Relaxed surfaces of Co2MnSn (Fm-3m)

Miller indices refer to the conventional cell with roughly a = 6.0 Å. A slab's termination, or an adsorbate's site, needn't be the most stable one. Unless it was free, the lattice is the bulk crystal's, which may come from another functional.

A (110) slab with O added as an adsorbate (Co20Mn10OSn10, net moment 59.4 μB), relaxed in r2SCAN with the first 24 atoms held:
41
Lattice="4.2078 5.9507 0 -4.2078 5.9507 0 0 0 22.6956" pbc="T T F"
Sn 0 2.975 5.771
Co -2.104 4.494 5.848
Co 2.104 4.494 5.848
Co -2.104 7.408 5.848
Co 2.104 7.408 5.848
Sn 0 8.926 5.771
Mn 0 0 5.996
Mn 0 5.951 5.996
Co 0 1.516 7.969
Mn -2.104 2.975 7.969
Mn 2.104 2.975 7.969
Co 0 4.434 7.969
Sn -2.104 5.951 8.012
Sn 2.104 5.951 8.012
Co 0 7.467 7.969
Co 0 10.385 7.969
Mn 0 0 10.098
Sn 0 2.975 10.098
Co -2.104 4.455 10.098
Co 2.104 4.455 10.098
Mn 0 5.951 10.098
Co -2.104 7.447 10.098
Co 2.104 7.447 10.098
Sn 0 8.926 10.098
Sn -2.102 5.951 12.146
Co 0.007 1.51 12.247
Mn -2.105 2.988 12.225
Co 0.004 4.447 12.216
Sn 2.122 5.951 12.187
Co 0.004 7.454 12.216
Mn -2.105 8.913 12.225
Co 0.007 10.392 12.247
Mn 0.073 5.951 14.219
Co 2.079 4.437 14.294
Mn 4.105 5.951 14.31
Co 2.079 7.465 14.294
Sn -0.046 3.025 14.425
Co -2.157 4.52 14.351
Co -2.157 7.381 14.351
Sn -0.046 8.876 14.425
O -2.707 5.951 15.398
